Relaxed structures from a DFT study of I on Rh's site in Rh (Fm-3m)

They can include metastable forms and reference structures, such as a clean host or a free molecule. Learned potentials proposed many of the starting structures, and made any amorphous part.

A periodic cell (IRh215), relaxed in r2SCAN:
216
Lattice="0 11.4064 11.4064 11.4064 0 11.4064 11.4064 11.4064 0" pbc="T T T"
I 0 0 0
Rh 1.944 1.944 0
Rh 3.821 3.821 0
Rh 5.703 5.703 0
Rh 7.586 7.586 0
Rh 9.463 9.463 0
Rh 1.944 0 1.944
Rh 0 1.944 1.944
Rh 3.812 1.909 1.909
Rh 1.909 3.812 1.909
Rh 5.706 3.803 1.904
Rh 3.803 5.706 1.904
Rh 7.604 5.7 1.904
Rh 5.7 7.604 1.904
Rh 9.498 7.594 1.909
Rh 7.594 9.498 1.909
Rh 11.406 9.463 1.944
Rh 9.463 11.406 1.944
Rh 3.821 0 3.821
Rh 1.909 1.909 3.812
Rh 5.706 1.904 3.803
Rh 0 3.821 3.821
Rh 3.804 3.804 3.804
Rh 7.604 3.802 3.802
Rh 1.904 5.706 3.803
Rh 5.703 5.703 3.804
Rh 9.503 5.7 3.803
Rh 3.802 7.604 3.802
Rh 7.602 7.602 3.804
Rh 11.406 7.586 3.821
Rh 5.7 9.503 3.803
Rh 9.498 9.498 3.812
Rh 7.586 11.406 3.821
Rh 11.406 11.406 3.806
Rh 5.703 0 5.703
Rh 3.803 1.904 5.706
Rh 7.604 1.904 5.7
Rh 1.904 3.803 5.706
Rh 5.703 3.804 5.703
Rh 9.503 3.803 5.7
Rh 0 5.703 5.703
Rh 3.804 5.703 5.703
Rh 7.603 5.703 5.703
Rh 11.406 5.703 5.703
Rh 1.904 7.604 5.7
Rh 5.703 7.603 5.703
Rh 9.503 7.604 5.706
Rh 13.31 7.604 5.706
Rh 3.803 9.503 5.7
Rh 7.604 9.503 5.706
Rh 11.406 9.505 5.705
Rh 15.209 9.503 5.706
Rh 5.703 11.406 5.703
Rh 9.505 11.406 5.705
Rh 13.308 11.406 5.705
Rh 7.604 13.31 5.706
Rh 11.406 13.308 5.705
Rh 9.503 15.209 5.706
Rh 7.586 0 7.586
Rh 5.7 1.904 7.604
Rh 9.498 1.909 7.594
Rh 3.802 3.802 7.604
Rh 7.602 3.804 7.602
Rh 11.406 3.821 7.586
Rh 1.904 5.7 7.604
Rh 5.703 5.703 7.603
Rh 9.503 5.706 7.604
Rh 13.31 5.706 7.604
Rh 0 7.586 7.586
Rh 3.804 7.602 7.602
Rh 7.604 7.604 7.604
Rh 11.406 7.606 7.606
Rh 15.209 7.604 7.604
Rh 1.909 9.498 7.594
Rh 5.706 9.503 7.604
Rh 9.506 9.506 7.605
Rh 13.307 9.506 7.605
Rh 17.106 9.503 7.604
Rh 3.821 11.406 7.586
Rh 7.606 11.406 7.606
Rh 11.406 11.406 7.606
Rh 15.207 11.406 7.606
Rh 5.706 13.31 7.604
Rh 9.506 13.307 7.605
Rh 13.307 13.307 7.605
Rh 7.604 15.209 7.604
Rh 11.406 15.207 7.606
Rh 9.503 17.106 7.604
Rh 9.463 0 9.463
Rh 7.594 1.909 9.498
Rh 11.406 1.944 9.463
Rh 5.7 3.803 9.503
Rh 9.498 3.812 9.498
Rh 3.803 5.7 9.503
Rh 7.604 5.706 9.503
Rh 11.406 5.705 9.505
Rh 15.209 5.706 9.503
Rh 1.909 7.594 9.498
Rh 5.706 7.604 9.503
Rh 9.506 7.605 9.506
Rh 13.307 7.605 9.506
Rh 17.106 7.604 9.503
Rh 0 9.463 9.463
Rh 3.812 9.498 9.498
Rh 7.605 9.506 9.506
Rh 11.406 9.506 9.506
Rh 15.208 9.506 9.506
Rh 1.944 11.406 9.463
Rh 5.705 11.406 9.505
Rh 9.506 11.406 9.506
Rh 13.307 11.406 9.506
Rh 17.108 11.406 9.505
Rh 7.605 13.307 9.506
Rh 11.406 13.307 9.506
Rh 15.208 13.307 9.506
Rh 5.706 15.209 9.503
Rh 9.506 15.208 9.506
Rh 13.307 15.208 9.506
Rh 7.604 17.106 9.503
Rh 11.406 17.108 9.505
Rh 9.463 1.944 11.406
Rh 7.586 3.821 11.406
Rh 11.406 3.806 11.406
Rh 5.703 5.703 11.406
Rh 9.505 5.705 11.406
Rh 13.308 5.705 11.406
Rh 3.821 7.586 11.406
Rh 7.606 7.606 11.406
Rh 11.406 7.606 11.406
Rh 15.207 7.606 11.406
Rh 1.944 9.463 11.406
Rh 5.705 9.505 11.406
Rh 9.506 9.506 11.406
Rh 13.307 9.506 11.406
Rh 17.108 9.505 11.406
Rh 3.806 11.406 11.406
Rh 7.606 11.406 11.406
Rh 11.406 11.406 11.406
Rh 15.207 11.406 11.406
Rh 19.007 11.406 11.406
Rh 5.705 13.308 11.406
Rh 9.506 13.307 11.406
Rh 13.307 13.307 11.406
Rh 17.108 13.308 11.406
Rh 7.606 15.207 11.406
Rh 11.406 15.207 11.406
Rh 15.207 15.207 11.406
Rh 9.505 17.108 11.406
Rh 13.308 17.108 11.406
Rh 11.406 19.007 11.406
Rh 7.604 5.706 13.31
Rh 11.406 5.705 13.308
Rh 5.706 7.604 13.31
Rh 9.506 7.605 13.307
Rh 13.307 7.605 13.307
Rh 7.605 9.506 13.307
Rh 11.406 9.506 13.307
Rh 15.208 9.506 13.307
Rh 5.705 11.406 13.308
Rh 9.506 11.406 13.307
Rh 13.307 11.406 13.307
Rh 17.108 11.406 13.308
Rh 7.605 13.307 13.307
Rh 11.406 13.307 13.307
Rh 15.208 13.307 13.307
Rh 19 13.315 13.315
Rh 9.506 15.208 13.307
Rh 13.307 15.208 13.307
Rh 17.106 15.209 13.31
Rh 20.904 15.219 13.315
Rh 11.406 17.108 13.308
Rh 15.209 17.106 13.31
Rh 13.315 19 13.315
Rh 15.219 20.904 13.315
Rh 9.503 5.706 15.209
Rh 7.604 7.604 15.209
Rh 11.406 7.606 15.207
Rh 5.706 9.503 15.209
Rh 9.506 9.506 15.208
Rh 13.307 9.506 15.208
Rh 7.606 11.406 15.207
Rh 11.406 11.406 15.207
Rh 15.207 11.406 15.207
Rh 9.506 13.307 15.208
Rh 13.307 13.307 15.208
Rh 17.106 13.31 15.209
Rh 20.904 13.315 15.219
Rh 11.406 15.207 15.207
Rh 15.209 15.209 15.209
Rh 19.008 15.211 15.211
Rh 13.31 17.106 15.209
Rh 17.11 17.11 15.21
Rh 15.211 19.008 15.211
Rh 13.315 20.904 15.219
Rh 9.503 7.604 17.106
Rh 7.604 9.503 17.106
Rh 11.406 9.505 17.108
Rh 9.505 11.406 17.108
Rh 13.308 11.406 17.108
Rh 11.406 13.308 17.108
Rh 15.209 13.31 17.106
Rh 13.31 15.209 17.106
Rh 17.11 15.21 17.11
Rh 15.21 17.11 17.11
Rh 19.009 17.11 17.11
Rh 17.11 19.009 17.11
Rh 11.406 11.406 19.007
Rh 13.315 13.315 19
Rh 15.211 15.211 19.008
Rh 17.11 17.11 19.009
Rh 19.008 19.008 19.008
Rh 20.904 20.904 19
Rh 15.219 13.315 20.904
Rh 13.315 15.219 20.904
Rh 20.904 19 20.904
Rh 19 20.904 20.904
